Computed properties of MgCdCu2O4 (Cmmm)

MgCdCu2O4 was built from MgCd3O4 (Cmmm; itself a constructed crystal) by rearranging the Mg and Cd atoms into a pattern of space group Immm, then replacing 66.7% of the Cd by Cu in an ordered pattern.

The geometry is from r2SCAN (our DFT code, 500 eV cutoff) under symmetry constraints. Single-point runs followed with the hybrid HSE06 (our DFT code). Values from PBEsol (our DFT code) and the machine-learned potential SevenNet-0 follow a separate relaxation.

Computing times, on virtual CPUs of a shared AMD EPYC server
Method | k-points | One run
r2SCAN (our DFT code) | 7×7×12 | 59 s on 1 CPU
r2SCAN (VASP) | 7×7×12 | not given
PBEsol (our DFT code) | 7×7×12 | 30 s on 1 CPU
HSE06 (our DFT code) | 7×7×11 | 59 s on 6 CPUs
SevenNet-0 | n/a | under 1 s on 1 CPU
PBEsol+DMFT (w2dynamics) | 12×8×8 | not given
One run is the wall time to compute the 8-atom cell from scratch, at fixed geometry with those k-points, plus any analysis of its bands, orbitals and charges, which differs between methods. DMFT's k-points and times are for primitive cells, which can have fewer atoms, and one run covers its bands and all the iterations of its loop.

A machine-learned potential finds that this structure, once disturbed, distorts and gains at least 72 meV per atom. HSE06 tends to make a metal's bands too wide and its moments too large, so a GGA is often nearer to measurement. The density of states is a broadened average over interpolated bands, and can be 20% or more from the value at the Fermi level itself. A review of the runs doubts the formation energy, as the cell's symmetry or starting geometry may have kept it from a lower structure. A review of the runs doubts the band gap, density of states and formation energy from r2SCAN (our DFT code) and HSE06 (our DFT code), as a missing or small moment may come from starting with too little spin, or none.

data_MgCdCu2O4
_symmetry_space_group_name_H-M 'Cmmm'
_symmetry_Int_Tables_number 65
_cell_length_a 6.189
_cell_length_b 8.631
_cell_length_c 3.053
_cell_angle_alpha 90
_cell_angle_beta 90
_cell_angle_gamma 90
loop_
_atom_site_label
_atom_site_fract_x
_atom_site_fract_y
_atom_site_fract_z
O1 0.2272 0 0.5
O2 0 0.2386 0
Mg1 0 0 0
Cd1 0 0.5 0
Cu1 0.25 0.25 0.5

Formation energy (eV/atom): r2SCAN gives −1.283, PBEsol gives −1.136, SevenNet-0 gives −1.116
Volume per atom (Å³): r2SCAN gives 10.19, PBEsol gives 10.13, SevenNet-0 gives 10.57
Density of states within 0.4 eV of E_F (states/eV per atom): r2SCAN gives 0.39, HSE06 gives 0.31, PBEsol gives 0.39

It has no band gap in r2SCAN, and the states at the Fermi level are mainly Cu d and O p. It has none in HSE06 either. Dynamical mean-field theory (PBEsol+DMFT in w2dynamics; U = 9.4 eV and J = 0.98 eV on Cu d; a static U of 8 eV on O p) describes the paramagnet at 600 K. Such results depend on U and J, and a gap is typically 0.6 eV off. The paramagnet is an insulator, whose gap is set by a wide band with few states. It has a gap of about 3.0 eV and unscreened d moments of up to 0.9 μB.

At 0 K, PBEsol finds it unstable, with imaginary vibration at the zone centre (down to 289i cm⁻¹).